Relaxed structures: LaGa0.5Sc0.5O3/K0.5Na0.5SbO3 on GdScO3(001)

Each layer is strained to the substrate's lattice, and an alloy is one ordered cell. In a superlattice, the layers' middles were held while the interfaces relaxed.

Bulk LaGa0.5Sc0.5O3, strained in its (001) plane, started from a⁻a⁻c⁻ tilts (LaGa0.5Sc0.5O3), relaxed in r2SCAN:
{"group": "P-1", "cell": {"a": 5.587, "b": 5.594, "c": 5.601, "alpha": 60.5, "beta": 60.46, "gamma": 60.12}, "sites": [["Ga", "1a", 0, 0, 0], ["La", "2i", 0.2513, 0.2584, 0.2386], ["O", "2i", 0.1935, 0.295, 0.8028], ["O", "2i", 0.2432, 0.8454, 0.6662], ["O", "2i", 0.2978, 0.711, 0.19], ["Sc", "1h", 0.5, 0.5, 0.5]]}

Bulk K0.5Na0.5SbO3, strained in its (001) plane, started from a⁻a⁻c⁺ tilts (K0.5Na0.5SbO3), relaxed in r2SCAN:
{"group": "Cmcm", "cell": {"a": 7.921, "b": 7.921, "c": 7.801}, "sites": [["K", "4c", 0, 0.0052, 0.75], ["Na", "4c", 0, 0.4907, 0.25], ["O", "8e", 0.2299, 0, 0], ["O", "8f", 0, 0.278, 0.537], ["O", "8g", 0.2106, 0.2603, 0.25], ["Sb", "8d", 0.25, 0.25, 0]]}

Bulk K0.5Na0.5SbO3, strained in its (001) plane, started from a⁻a⁻c⁻ tilts (K0.5Na0.5SbO3), relaxed in r2SCAN:
{"group": "Pmma", "cell": {"a": 7.783, "b": 5.601, "c": 5.601}, "sites": [["K", "2e", 0.25, 0, 0.4998], ["Na", "2f", 0.25, 0.5, 0.0052], ["O", "2e", 0.25, 0, 0.9536], ["O", "2f", 0.25, 0.5, 0.5676], ["O", "8l", 0.0297, 0.2548, 0.2454], ["Sb", "2a", 0, 0, 0], ["Sb", "2d", 0, 0.5, 0.5]]}

A superlattice of the two layers (6 Ga, 5 K, 13 La, 6 Na, 72 O, 11 Sb and 7 Sc atoms), relaxed in r2SCAN:
120
Lattice="5.601 0 0 0 5.601 0 0.1293 0 47.3655" pbc="T T T"
Sb 5.596 5.585 0.022
Sc 2.838 2.81 0.069
O 4.519 3.975 0.196
K 2.84 5.554 1.942
O 0.226 0.256 1.958
O 2.487 2.708 2.022
Na 0.015 2.729 2.125
O 4.341 4.076 3.64
Sb 5.596 0.011 3.927
O 4.091 1.304 3.861
Sb 2.773 2.809 3.918
O 1.493 4.333 3.97
O 1.215 1.564 4.242
K 2.775 0.037 5.853
Na 5.543 2.869 5.863
O 3.093 2.955 5.858
O 5.408 5.332 5.873
O 1.243 1.557 7.513
Sb 5.601 0 7.801
O 4.088 1.287 7.802
Sb 2.8 2.8 7.801
O 1.513 4.314 7.801
O 4.358 4.044 8.09
O 0.163 0.278 9.752
O 2.522 2.638 9.752
Na 0.052 2.749 9.752
K 2.83 5.572 9.752
O 4.358 4.044 11.413
Sb 5.601 0 11.702
O 4.088 1.287 11.702
Sb 2.8 2.8 11.702
O 1.513 4.314 11.702
O 1.243 1.557 11.991
K 2.771 0.029 13.652
Na 5.549 2.852 13.652
O 3.079 2.963 13.652
O 5.438 5.323 13.652
O 1.243 1.544 15.308
O 4.099 1.303 15.643
Sb 2.789 2.797 15.594
O 1.489 4.292 15.575
Sb 5.597 5.592 15.598
O 4.335 4.052 15.878
Na 5.64 2.702 17.419
O 2.448 2.66 17.55
K 2.815 5.544 17.524
O 0.211 0.263 17.551
O 4.445 3.955 19.067
O 4.002 1.153 19.459
Sb 2.86 2.787 19.478
Sb 5.596 5.556 19.498
O 1.64 4.383 19.674
O 1.307 1.487 19.876
O 3.18 2.893 21.374
O 5.265 5.359 21.395
La 2.773 0.094 21.669
Na 5.624 2.91 21.666
O 1.252 1.492 23.133
O 1.607 4.442 23.279
Sc 2.791 2.789 23.454
Ga 5.654 5.582 23.488
O 4.074 1.151 23.678
O 4.409 4.088 23.818
O 0.456 0.135 25.426
La 5.593 2.641 25.382
O 2.392 2.854 25.49
La 2.866 5.422 25.461
O 3.994 1.221 27.106
O 4.415 3.955 27.074
Sc 5.634 0.01 27.439
Ga 2.847 2.797 27.436
O 1.281 1.637 27.805
O 1.693 4.385 27.762
La 2.798 0.183 29.414
O 3.307 2.71 29.389
La 0.088 2.983 29.423
O 5.183 5.496 29.477
O 1.21 1.576 31.068
O 1.609 4.434 31.067
Ga 5.651 0 31.42
Sc 2.85 2.8 31.42
O 4.091 1.167 31.773
O 4.491 4.025 31.771
O 0.522 0.1 33.369
La 5.615 2.62 33.404
La 2.905 5.42 33.422
O 2.398 2.901 33.457
O 4.03 1.225 35.055
O 4.43 3.968 35.053
Sc 5.671 0 35.406
Ga 2.87 2.8 35.406
O 1.311 1.633 35.759
O 1.71 4.376 35.758
La 2.835 0.181 37.391
O 3.342 2.7 37.355
La 0.125 2.981 37.408
O 5.218 5.501 37.444
O 1.253 1.574 39.034
O 1.654 4.431 39.047
Sc 2.895 2.795 39.378
Ga 5.69 5.599 39.371
O 4.135 1.164 39.734
O 4.532 4.022 39.737
O 0.556 0.101 41.308
La 5.668 2.612 41.353
O 2.455 2.868 41.41
La 2.947 5.411 41.367
O 4.485 3.946 43.003
O 4.064 1.199 43.061
Sc 0.13 5.569 43.311
Ga 2.896 2.801 43.354
O 1.763 4.383 43.621
O 1.335 1.62 43.688
La 2.892 0.179 45.275
O 3.308 2.77 45.287
La 5.699 2.901 45.345
O 5.351 5.435 45.366
O 1.362 1.464 46.914
O 1.661 4.395 46.981
O 4.204 1.175 47.293
